Relaxed structures: P4/nmm SrHCl(001) on Pn-3m Cu2O(110)

3 cells of SrHCl(001) on 2 of Cu2O(110), with [100] along [001]; the film is strained by +3.8% and −2.1% in the plane and −0.8% along its normal. The learned potential PET-MAD placed the film on the substrate, for up to three pairs of terminations. DFT then relaxed up to 6 Å on each side of the interface, with the rest of the substrate held and the rest of the film rigid, and the same atoms of each slab alone.

The interface (18 Cl, 64 Cu, 18 H, 32 O and 18 Sr atoms), relaxed in r2SCAN+rVV10:
150
Lattice="4.2398 0 0 0 11.9919 0 0 0 56" pbc="T T F"
Cu 1.817 3.002 6.623
Cu 1.817 8.998 6.623
O 2.245 0.005 7.305
O 0.049 3.002 7.276
O 2.245 6.001 7.305
O 0.049 8.998 7.276
Cu 3.363 1.411 7.434
Cu 3.365 4.595 7.438
Cu 3.363 7.407 7.434
Cu 3.365 10.591 7.438
Cu 1.143 0.005 8.752
Cu 1.143 6.001 8.752
Cu 0.923 2.997 8.939
Cu 0.923 8.993 8.939
O 0.05 0.005 10.252
Cu 3.24 1.518 10.295
O 2.153 3.004 10.319
Cu 3.244 4.486 10.29
O 0.05 6.001 10.252
Cu 3.24 7.514 10.295
O 2.153 9 10.319
Cu 3.244 10.482 10.29
Cu 1.06 0 11.774
Cu 1.06 2.998 11.774
Cu 1.06 5.996 11.774
Cu 1.06 8.994 11.774
O 2.12 0 13.273
Cu 3.18 1.499 13.273
O 0 2.998 13.273
Cu 3.18 4.497 13.273
O 2.12 5.996 13.273
Cu 3.18 7.495 13.273
O 0 8.994 13.273
Cu 3.18 10.493 13.273
Cu 1.06 0 14.772
Cu 1.06 2.998 14.772
Cu 1.06 5.996 14.772
Cu 1.06 8.994 14.772
O 0 0 16.271
Cu 3.18 1.499 16.271
O 2.12 2.998 16.271
Cu 3.18 4.497 16.271
O 0 5.996 16.271
Cu 3.18 7.495 16.271
O 2.12 8.994 16.271
Cu 3.18 10.493 16.271
Cu 1.06 0 17.77
Cu 1.06 2.998 17.77
Cu 1.06 5.996 17.77
Cu 1.06 8.994 17.77
O 2.12 0 19.269
Cu 3.18 1.499 19.269
O 0 2.998 19.269
Cu 3.18 4.497 19.269
O 2.12 5.996 19.269
Cu 3.18 7.495 19.269
O 0 8.994 19.269
Cu 3.18 10.493 19.269
Cu 1.06 0 20.768
Cu 1.06 2.998 20.768
Cu 1.06 5.996 20.768
Cu 1.06 8.994 20.768
O 0 0 22.267
Cu 3.18 1.499 22.267
O 2.12 2.998 22.267
Cu 3.18 4.497 22.267
O 0 5.996 22.267
Cu 3.18 7.495 22.267
O 2.12 8.994 22.267
Cu 3.18 10.493 22.267
Cu 1.06 0 23.766
Cu 1.06 2.998 23.766
Cu 1.06 5.996 23.766
Cu 1.06 8.994 23.766
Cu 3.194 7.452 25.143
Cu 3.199 10.53 25.137
O 2.212 0.091 25.177
Cu 3.32 1.564 25.246
Cu 3.313 4.431 25.248
O 2.202 5.902 25.185
O 4.195 8.989 25.227
O 0.221 3 25.425
Cu 0.908 6 26.492
Cu 0.92 11.981 26.485
Cu 0.94 8.984 26.782
Cu 1.097 2.985 27.09
O 3.928 6.023 27.875
O 3.939 11.933 27.863
Cu 2.901 7.513 28.045
Cu 2.913 10.442 28.036
Cu 3.019 1.509 28.119
Cu 3.018 4.448 28.125
O 1.897 8.983 28.328
O 2.09 2.976 28.697
Cu 1.302 0.004 28.977
Cu 1.294 5.939 28.981
Cl 0.48 0.827 30.898
Cl 0.481 5.084 30.896
Cl 0.367 8.945 30.969
Sr 2.519 2.955 31.556
Sr 2.555 10.872 31.943
Sr 2.556 7.024 31.951
H 0.433 2.954 33.072
H 2.574 1.002 33.162
H 2.574 4.902 33.165
H 0.433 6.948 33.302
H 2.531 8.95 33.347
H 0.433 10.948 33.298
Sr 0.439 0.992 34.571
Sr 0.439 4.912 34.574
Sr 0.426 8.949 34.673
Cl 2.554 2.952 35.638
Cl 2.554 6.95 35.638
Cl 2.554 10.947 35.638
Cl 0.434 0.954 37.691
Cl 0.434 4.951 37.691
Cl 0.434 8.948 37.691
Sr 2.554 2.952 38.709
Sr 2.554 6.95 38.709
Sr 2.554 10.947 38.709
H 2.555 0.954 40.111
H 0.434 2.952 40.108
H 2.555 4.951 40.111
H 0.434 6.95 40.108
H 2.555 8.948 40.111
H 0.434 10.947 40.108
Sr 0.434 0.954 41.51
Sr 0.434 4.951 41.51
Sr 0.434 8.948 41.51
Cl 2.554 2.952 42.528
Cl 2.554 6.95 42.528
Cl 2.554 10.947 42.528
Cl 0.434 0.954 44.581
Cl 0.434 4.951 44.581
Cl 0.434 8.948 44.581
Sr 2.551 2.955 45.615
Sr 2.551 6.952 45.615
Sr 2.551 10.95 45.615
H 2.552 0.957 46.999
H 0.435 2.954 46.999
H 2.552 4.954 46.999
H 0.435 6.951 46.999
H 2.552 8.951 46.999
H 0.435 10.948 46.999
Sr 0.438 0.957 48.391
Sr 0.438 4.954 48.391
Sr 0.438 8.952 48.391
Cl 2.557 2.958 49.482
Cl 2.557 6.956 49.482
Cl 2.557 10.953 49.482

The strained slab of P4/nmm SrHCl(001) alone (18 Cl, 18 H and 18 Sr atoms), relaxed in r2SCAN+rVV10:
54
Lattice="4.2398 0 0 0 11.9919 0 0 0 32" pbc="T T F"
Cl 0.395 0.951 6.644
Cl 0.395 4.948 6.644
Cl 0.398 8.946 6.643
Sr 2.517 2.949 7.73
Sr 2.516 6.947 7.729
Sr 2.518 10.944 7.73
H 2.516 0.95 9.12
H 0.395 2.949 9.117
H 2.515 4.948 9.12
H 0.395 6.946 9.117
H 2.517 8.945 9.12
H 0.396 10.944 9.117
Sr 0.396 0.95 10.511
Sr 0.396 4.947 10.511
Sr 0.396 8.944 10.51
Cl 2.514 2.947 11.53
Cl 2.514 6.944 11.53
Cl 2.514 10.941 11.53
Cl 0.393 0.948 13.583
Cl 0.393 4.946 13.583
Cl 0.393 8.943 13.583
Sr 2.514 2.947 14.602
Sr 2.514 6.944 14.602
Sr 2.514 10.941 14.602
H 2.514 0.948 16.003
H 0.394 2.947 16.001
H 2.514 4.946 16.003
H 0.394 6.944 16.001
H 2.514 8.943 16.003
H 0.394 10.941 16.001
Sr 0.394 0.948 17.402
Sr 0.394 4.945 17.402
Sr 0.394 8.943 17.402
Cl 2.514 2.947 18.421
Cl 2.514 6.944 18.421
Cl 2.514 10.941 18.421
Cl 0.393 0.948 20.474
Cl 0.393 4.946 20.474
Cl 0.393 8.943 20.474
Sr 2.511 2.949 21.507
Sr 2.511 6.947 21.507
Sr 2.511 10.944 21.507
H 2.512 0.951 22.891
H 0.395 2.948 22.891
H 2.512 4.948 22.891
H 0.395 6.945 22.891
H 2.512 8.946 22.891
H 0.395 10.943 22.891
Sr 0.398 0.951 24.283
Sr 0.398 4.949 24.283
Sr 0.398 8.946 24.283
Cl 2.517 2.953 25.375
Cl 2.517 6.95 25.375
Cl 2.517 10.947 25.375
